Relaxed surfaces of BaSb2Te4 (I-42d)

Miller indices refer to the conventional cell with roughly a = 10.5 Å, c = 9.4 Å. A slab's termination, or an adsorbate's site, needn't be the most stable one. Unless it was free, the lattice is the bulk crystal's, which may come from another functional.

A (103) slab (8 Ba, 16 Sb and 32 Te atoms), relaxed in r2SCAN with the first 17 atoms held:
56
Lattice="10.3455 0 0 -5.1727 16.2914 0 0 0 28.5448" pbc="T T F"
Te 4.687 3.149 12.257
Sb 5.151 14.603 12.765
Te -0.486 9.766 13.273
Te 1.867 0.154 13.903
Ba 5.173 6.08 13.946
Te 8.479 1.079 14.199
Sb 0.022 3.239 14.34
Te 5.658 9.447 14.27
Sb -2.586 11.405 14.346
Sb 2.586 11.364 14.333
Te 0.486 13.322 14.409
Te 8.479 5.4 14.48
Ba 5.173 0.398 14.733
Te 1.867 6.325 14.776
Te 4.687 13.004 15.407
Sb -0.022 8.166 15.914
Te 4.687 3.329 16.422
Te -1.204 13.651 7.829
Sb 6.712 7.808 8.18
Te 4.358 9.32 8.204
Te 3.262 1.737 8.298
Sb 0.118 16.048 8.316
Te 7.359 2.744 8.524
Ba 6.161 12.199 8.781
Te -1.693 9.648 8.913
Sb 5 3.867 9.513
Te 5.094 15.981 10.029
Te 6.54 6.48 10.65
Ba 0.075 12.211 10.693
Sb 8.196 1.466 10.983
Te 0.802 15.659 11.041
Sb 2.246 1.407 11.192
Te 0.313 3.472 11.182
Sb 4.818 9.573 11.226
Te 3.439 12.112 11.299
Ba -0.528 6.945 11.36
Te 2.769 7.836 11.813
Te -3.044 12.926 11.878
Te 2.117 9.806 16.888
Ba 5.033 15.993 16.969
Te -2.091 15.018 17.093
Te 0.243 3.05 17.362
Sb 2.121 5.1 17.412
Te -1.67 10.662 17.447
Sb -0.176 13.121 17.395
Te 5.794 7.152 17.536
Sb 7.797 5.261 17.68
Ba 5.324 10.508 17.676
Te 1.75 16.195 18.147
Te -0.203 6.811 18.64
Sb 5.239 2.185 18.961
Ba 0.77 10.48 19.886
Te 3.523 12.605 19.937
Te 6.993 3.885 20.18
Te -0.651 13.439 20.615
Sb 1.811 14.663 20.647
